Relaxed structures: Fm-3m K2Pt(110) on Ia-3 Dy2O3(110)

2 cells of K2Pt(110) on 1 of Dy2O3(110), with [1-12] along [1-1-1]; the film is strained by −0.3% and −0.3% in the plane and +0.3% along its normal. The learned potential PET-MAD placed the film on the substrate, for up to three pairs of terminations. DFT then relaxed up to 6 Å on each side of the interface, with the rest of the substrate held and the rest of the film rigid, and the same atoms of each slab alone.

The interface (40 Dy, 36 K, 60 O and 18 Pt atoms), relaxed in r2SCAN+rVV10:
154
Lattice="9.1537 0 0 -3.0512 8.6302 0 0 0 56" pbc="T T F"
O 0.855 4.252 7.589
O 3.824 2.335 7.65
Dy 4.31 0.214 7.776
O 6.643 5.915 7.807
O 2.444 6.97 7.847
Dy 1.538 2.22 7.956
Dy 4.603 6.518 7.985
Dy -1.241 4.162 8.133
O 2.265 0.017 8.198
O -0.663 1.954 8.159
Dy 1.72 5.336 9.3
O 5.244 7.819 9.538
O 5.243 0.812 9.6
O 4.033 5.219 9.578
Dy -1.712 7.254 9.614
Dy 4.401 2.991 9.69
O 6.592 3.377 9.835
O -0.466 5.39 9.835
Dy 7.465 1.255 9.94
O 2.08 3.1 9.875
O 2.052 6.427 11.326
O -0.734 8.53 11.251
Dy 4.372 6.618 11.37
O -0.462 2.306 11.515
Dy 4.572 0 11.602
Dy -1.512 4.323 11.59
O 6.577 6.33 11.653
Dy 1.731 2.022 11.818
O 4.048 2.21 11.818
O 6.841 0.073 11.913
Dy -1.329 7.412 13.215
O 6.577 3.229 13.291
O 4.048 5.572 13.301
O -0.475 5.248 13.379
Dy 7.825 1.357 13.456
O 2.054 3.459 13.532
Dy 1.722 5.672 13.456
O 0.852 0.805 13.621
O 0.852 7.831 13.61
Dy 4.38 3.375 13.696
O 3.904 8.624 15.004
Dy 7.432 4.454 15.083
O -2.324 6.708 15.093
O 3.779 1.839 15.236
Dy 1.526 2.158 15.324
Dy 4.577 6.473 15.324
O -0.727 2.476 15.413
O 5.25 4.321 15.644
O 2.324 6.237 15.555
Dy 1.722 8.491 15.565
Dy 7.825 0.94 16.952
O 2.199 3.51 17.027
O -0.852 5.114 17.038
O 0.997 0.856 17.116
Dy 4.38 2.958 17.193
Dy -1.722 7.273 17.193
O 5.106 7.374 17.347
O 0.475 7.698 17.269
O 5.628 1.086 17.358
Dy 1.329 5.533 17.433
O 5.375 4.233 18.741
O 8.157 2.112 18.83
Dy 1.329 2.297 18.82
O 2.577 6.612 18.973
Dy 4.577 0 19.061
O 3.526 2.018 19.15
Dy -1.526 4.315 19.061
Dy 4.774 6.334 19.302
O -2.054 6.518 19.292
O 0.727 4.397 19.381
Dy 4.788 3.106 20.67
O 1 1.254 20.766
O 0.471 7.542 20.765
O 5.633 0.926 20.861
Dy 7.825 1.363 20.926
Dy 1.722 5.66 20.952
O 5.104 7.782 20.985
O 6.965 3.535 21.092
O 3.897 5.12 21.084
Dy -1.74 7.708 21.113
O 3.773 2.37 22.504
O 0.88 4.292 22.535
Dy 4.391 0.107 22.567
O 6.819 6.191 22.686
Dy 1.512 2.168 22.817
Dy 4.511 6.472 22.854
O 2.293 6.777 22.913
O 8.432 1.915 23.027
O 2.205 0.005 23.122
Dy -1.336 4.179 23.1
O 3.995 5.084 24.445
Dy -1.753 7.275 24.44
Dy 4.367 2.961 24.487
Dy 1.726 5.162 24.503
O 5.295 7.818 24.489
O 5.177 0.799 24.555
O 6.569 3.295 24.657
O -0.503 5.564 24.736
Dy 7.303 1.157 24.787
O 2.132 2.941 24.808
K 4.587 6.412 26.731
K -1.429 4.315 26.886
K 4.71 0.025 27.093
K 1.525 2.404 27.245
Pt 1.62 5.581 27.297
Pt 7.828 1.077 27.414
Pt 3.173 1.168 29.734
Pt 6.235 5.446 29.676
K 6.196 2.268 29.83
K 3.228 4.44 29.799
K 0.082 6.541 29.81
K -2.881 8.59 29.861
K 4.697 0.065 32.408
Pt 7.749 1.144 32.408
K 1.646 2.223 32.408
K -1.405 4.38 32.408
Pt 1.646 5.459 32.408
K 4.697 6.538 32.408
K 0.121 0.065 35.067
Pt 3.172 1.144 35.067
K 6.223 2.223 35.067
K 3.172 4.38 35.067
Pt 6.223 5.459 35.067
K 0.121 6.538 35.067
K 4.697 0.065 37.725
Pt 7.749 1.144 37.725
K 1.646 2.223 37.725
K -1.405 4.38 37.725
Pt 1.646 5.459 37.725
K 4.697 6.538 37.725
K 0.121 0.065 40.384
Pt 3.172 1.144 40.384
K 6.223 2.223 40.384
K 3.172 4.38 40.384
Pt 6.223 5.459 40.384
K 0.121 6.538 40.384
K 4.697 0.065 43.043
Pt 7.749 1.144 43.043
K 1.646 2.223 43.043
K -1.405 4.38 43.043
Pt 1.646 5.459 43.043
K 4.697 6.538 43.043
K 0.126 0.064 45.661
K 6.224 2.227 45.658
K 3.177 4.379 45.661
K 0.121 6.542 45.658
Pt 3.171 1.147 45.762
Pt 6.222 5.462 45.762
Pt 7.751 1.148 48.194
Pt 1.648 5.463 48.194
K 1.576 2.285 48.344
K 4.627 6.6 48.344
K 4.782 0.013 48.352
K -1.321 4.328 48.352

The strained slab of Fm-3m K2Pt(110) alone (36 K and 18 Pt atoms), relaxed in r2SCAN+rVV10:
54
Lattice="9.1537 0 0 -3.0512 8.6302 0 0 0 34.56" pbc="T T F"
K 4.752 0.005 6.645
K 1.519 2.299 6.702
K -1.366 4.339 6.654
K 4.607 6.597 6.714
Pt 7.724 1.162 6.812
Pt 1.628 5.457 6.824
Pt 3.134 1.128 9.25
Pt 6.187 5.465 9.267
K 0.093 0.07 9.36
K 6.199 2.204 9.355
K 3.16 4.361 9.368
K 0.101 6.534 9.364
K 4.668 0.056 11.979
Pt 7.72 1.135 11.979
K 1.617 2.213 11.979
K -1.434 4.371 11.979
Pt 1.617 5.45 11.979
K 4.668 6.528 11.979
K 0.092 0.056 14.638
Pt 3.143 1.135 14.638
K 6.194 2.213 14.638
K 3.143 4.371 14.638
Pt 6.194 5.45 14.638
K 0.092 6.528 14.638
K 4.668 0.056 17.297
Pt 7.72 1.135 17.297
K 1.617 2.213 17.297
K -1.434 4.371 17.297
Pt 1.617 5.45 17.297
K 4.668 6.528 17.297
K 0.092 0.056 19.956
Pt 3.143 1.135 19.956
K 6.194 2.213 19.956
K 3.143 4.371 19.956
Pt 6.194 5.45 19.956
K 0.092 6.528 19.956
K 4.668 0.056 22.614
Pt 7.72 1.135 22.614
K 1.617 2.213 22.614
K -1.434 4.371 22.614
Pt 1.617 5.45 22.614
K 4.668 6.528 22.614
K 0.097 0.054 25.232
K 6.195 2.217 25.229
K 3.148 4.369 25.232
K 0.092 6.532 25.229
Pt 3.142 1.137 25.333
Pt 6.193 5.453 25.333
Pt 7.722 1.138 27.765
Pt 1.619 5.453 27.765
K 4.753 0.003 27.923
K 1.547 2.275 27.915
K -1.35 4.318 27.923
K 4.598 6.59 27.915

The interface (40 Dy, 36 K, 60 O and 18 Pt atoms), relaxed in r2SCAN+rVV10:
154
Lattice="9.1537 0 0 -3.0512 8.6302 0 0 0 53.76" pbc="T T F"
O 5.145 0.819 6.536
O 5.414 7.994 6.547
Dy 1.732 5.115 6.58
O 3.921 5.131 6.619
O -0.434 5.513 6.745
Dy 4.372 2.923 6.782
Dy -1.75 7.255 6.798
O 2.042 3.065 6.869
O 6.482 3.267 6.932
Dy 7.298 1.181 6.958
Dy 4.388 6.594 8.162
O -0.758 8.537 8.167
O 2.034 6.392 8.293
Dy -1.495 4.277 8.417
O -0.49 2.267 8.451
Dy 1.499 8.612 8.483
O 6.594 6.322 8.57
O 6.784 0.093 8.818
Dy 1.683 2.012 8.769
O 4.015 2.174 8.808
O 6.587 3.245 10.232
O 4.064 5.603 10.209
Dy -1.329 7.393 10.183
O -0.474 5.253 10.315
Dy 7.806 1.363 10.395
Dy 1.725 5.671 10.411
O 2.048 3.466 10.48
O 0.847 0.788 10.57
Dy 4.392 3.39 10.633
O 0.833 7.826 10.554
O 3.904 8.624 11.945
Dy 7.432 4.454 12.024
O -2.324 6.708 12.034
O 3.779 1.839 12.177
Dy 1.526 2.158 12.265
Dy 4.577 6.473 12.265
O -0.727 2.476 12.354
O 2.324 6.237 12.496
Dy 1.722 8.491 12.506
O 5.25 4.321 12.585
Dy 7.825 0.94 13.893
O 2.199 3.51 13.969
O -0.852 5.114 13.979
O 0.997 0.856 14.057
Dy 4.38 2.958 14.134
Dy -1.722 7.273 14.134
O 0.475 7.698 14.21
O 5.628 1.086 14.299
O 5.106 7.374 14.288
Dy 1.329 5.533 14.374
O 5.375 4.233 15.682
O 8.157 2.112 15.771
Dy 1.329 2.297 15.761
O 2.577 6.612 15.914
Dy 4.577 0 16.002
Dy -1.526 4.315 16.002
O 3.526 2.018 16.091
Dy 4.774 6.334 16.243
O -2.054 6.518 16.233
O 0.727 4.397 16.322
Dy 4.774 3.097 17.63
O 0.997 1.256 17.716
O 0.475 7.545 17.706
O 5.628 0.932 17.794
Dy 7.825 1.357 17.871
Dy 1.722 5.672 17.871
O 5.106 7.774 17.947
O 6.955 3.516 18.025
O 3.904 5.12 18.036
Dy -1.722 7.691 18.111
O 0.837 4.323 19.428
Dy 4.376 0.151 19.517
O 3.772 2.391 19.495
Dy 1.522 2.154 19.715
O 6.831 6.156 19.666
Dy 4.575 6.476 19.702
O 2.318 6.801 19.825
O 8.423 1.926 19.98
Dy -1.323 4.172 19.972
O 2.185 0.002 20.065
Dy 1.728 5.292 21.383
O 5.219 7.832 21.424
O 5.249 0.836 21.48
O 4.017 5.179 21.455
Dy 4.406 2.982 21.601
O 2.059 3.058 21.725
O 6.613 3.387 21.736
Dy -1.745 7.271 21.663
O -0.477 5.412 21.807
Dy 7.464 1.244 21.946
O 2.269 0.005 23.124
Dy 4.339 6.684 23.08
O 2.062 6.439 23.263
O -0.377 2.35 23.425
Dy -1.495 4.343 23.407
Dy 4.604 0.021 23.516
Dy 1.813 2.003 23.549
O 6.405 6.162 23.466
O 6.819 0.048 23.726
O 3.99 2.348 23.664
K -1.799 7.508 25.557
K 7.585 1.255 25.798
K 1.477 5.706 25.834
K 4.666 3.253 26
Pt 4.107 0.171 26.228
Pt -1.438 4.403 26.151
Pt 8.979 0.146 28.533
Pt 2.975 4.501 28.505
K 6.01 5.61 28.611
K 2.897 7.746 28.605
K 2.778 1.258 28.702
K -0.035 3.361 28.684
Pt 4.444 0.173 31.229
K 7.495 1.252 31.229
K 4.444 3.41 31.229
Pt 7.496 4.489 31.229
K 1.393 5.567 31.229
K -1.658 7.725 31.229
Pt 9.021 0.173 33.888
K 2.919 1.252 33.888
K -0.133 3.41 33.888
Pt 2.919 4.489 33.888
K 5.97 5.567 33.888
K 2.919 7.725 33.888
Pt 4.444 0.173 36.547
K 7.495 1.252 36.547
K 4.444 3.41 36.547
Pt 7.496 4.489 36.547
K 1.393 5.567 36.547
K -1.658 7.725 36.547
Pt 9.021 0.173 39.206
K 2.919 1.252 39.206
K -0.133 3.41 39.206
Pt 2.919 4.489 39.206
K 5.97 5.567 39.206
K 2.919 7.725 39.206
Pt 4.444 0.173 41.864
K 7.495 1.252 41.864
K 4.444 3.41 41.864
Pt 7.496 4.489 41.864
K 1.393 5.567 41.864
K -1.658 7.725 41.864
K 2.919 1.256 44.479
K -0.127 3.408 44.482
K 5.971 5.571 44.479
K 2.924 7.723 44.482
Pt 9.021 0.176 44.583
Pt 2.918 4.492 44.583
Pt 4.446 0.177 47.015
Pt 7.498 4.492 47.015
K 7.425 1.314 47.165
K 4.529 3.357 47.173
K 1.323 5.629 47.165
K -1.574 7.672 47.173
